Relaxed structures: P63/mmc WS2(0001) on R3m MoS2(0001)

1 cell of WS2(0001) on 1 of MoS2(0001), with [1-210] along [1-210]; the film is strained by +0.3% and +0.3% in the plane and +0.3% along its normal. The learned potential PET-MAD placed the film on the substrate, for up to three pairs of terminations. DFT then relaxed up to 6 Å on each side of the interface, with the rest of the substrate held and the rest of the film rigid, and the same atoms of each slab alone.

The strained slab of P63/mmc WS2(0001) alone (8 S and 4 W atoms), relaxed in r2SCAN+rVV10:
12
Lattice="3.1776 0 0 -1.5888 2.7519 0 0 0 35.84" pbc="T T F"
S 0.061 1.81 7.103
W -1.53 2.727 8.662
S 0.059 1.81 10.218
S 1.652 0.892 13.22
W -1.526 2.727 14.78
S 1.652 0.892 16.34
S -1.525 2.727 19.449
W 1.652 0.892 21.008
S -1.525 2.727 22.568
S 1.652 0.892 25.619
W -1.525 2.725 27.179
S 1.654 0.893 28.737
